Relaxed structures: Fm-3m TaC(100) on Im-3m Nb(110)

3 cells of TaC(100) on 4 of Nb(110), with [011] along [001]; the film is strained by +4.6% and −1.4% in the plane and −0.3% along its normal. The learned potential PET-MAD placed the film on the substrate, for up to three pairs of terminations. DFT then relaxed up to 6 Å on each side of the interface, with the rest of the substrate held and the rest of the film rigid, and the same atoms of each slab alone.

The interface (18 C, 20 Nb and 18 Ta atoms), relaxed in r2SCAN+rVV10:
56
Lattice="1.9019 2.6897 0 -7.6077 5.3795 0 0 0 35.84" pbc="T T F"
Nb -0.954 2.686 6.58
Nb 1.899 2.686 6.58
Nb -4.757 5.376 6.58
Nb -1.904 5.376 6.58
Nb 0.949 1.343 8.806
Nb -2.855 4.033 8.806
Nb -0.002 4.033 8.806
Nb -3.806 6.723 8.806
Nb 0 0 11.153
Nb -3.804 2.69 11.153
Nb -0.951 2.69 11.153
Nb -4.755 5.38 11.153
Nb -1.865 1.323 13.406
Nb -2.851 4.037 13.372
Nb -5.739 4.062 13.406
Nb 0.953 1.348 13.462
Nb -3.8 2.696 15.7
Nb -1.038 2.76 15.768
Nb -4.659 5.321 15.768
Nb 0.005 0.007 15.987
C -2.517 1.79 17.524
C -5.081 3.603 17.523
C 0.005 0.007 18.144
Ta -2.848 4.041 18.098
Ta -0.263 2.213 18.264
Ta -5.433 5.869 18.264
Ta -2.556 1.818 20.294
Ta -5.042 3.575 20.294
C -2.848 4.041 20.26
Ta 0.005 0.007 20.368
C -0.314 2.25 20.358
C -5.381 5.833 20.358
C 0.005 0.006 22.548
C -2.538 1.804 22.491
Ta -0.314 2.249 22.506
C -5.06 3.588 22.491
Ta -2.848 4.042 22.458
Ta -5.382 5.833 22.506
Ta 0.005 0.007 24.717
Ta -2.531 1.8 24.717
C -0.312 2.248 24.717
Ta -5.066 3.593 24.717
C -2.848 4.041 24.717
C -5.383 5.834 24.717
Ta -0.311 2.247 26.882
Ta -2.847 4.04 26.882
Ta -5.383 5.834 26.882
C -2.531 1.798 26.955
C -5.067 3.591 26.955
C -7.603 5.384 26.955
Ta -2.529 1.8 29.005
Ta -5.065 3.593 29.005
Ta -7.601 5.386 29.005
C -0.311 2.246 29.213
C -2.847 4.039 29.213
C -5.383 5.832 29.213

The strained slab of Fm-3m TaC(100) alone (18 C and 18 Ta atoms), relaxed in r2SCAN+rVV10:
36
Lattice="1.9019 2.6897 0 -7.6077 5.3795 0 0 0 25.6" pbc="T T F"
C -2.522 1.808 7.217
C -5.058 3.601 7.217
C -7.594 5.394 7.217
Ta -0.303 2.256 7.409
Ta -2.839 4.049 7.409
Ta -5.375 5.842 7.409
Ta -2.522 1.808 9.531
C -0.303 2.256 9.463
Ta -5.058 3.601 9.531
C -2.839 4.049 9.463
Ta -7.594 5.394 9.531
C -5.375 5.842 9.463
C -2.521 1.811 11.712
Ta -0.302 2.259 11.665
C -5.057 3.604 11.712
Ta -2.838 4.053 11.665
C -7.593 5.397 11.712
Ta -5.374 5.845 11.665
Ta -2.522 1.808 13.904
C -0.304 2.256 13.904
Ta -5.058 3.601 13.904
C -2.839 4.049 13.904
Ta -7.594 5.394 13.904
C -5.375 5.842 13.904
C -2.523 1.806 16.141
Ta -0.303 2.255 16.069
C -5.059 3.599 16.141
Ta -2.839 4.048 16.069
C -7.595 5.392 16.141
Ta -5.375 5.841 16.069
Ta -2.521 1.808 18.191
Ta -5.057 3.601 18.191
Ta -7.593 5.394 18.191
C -0.303 2.254 18.399
C -2.839 4.047 18.399
C -5.375 5.84 18.399
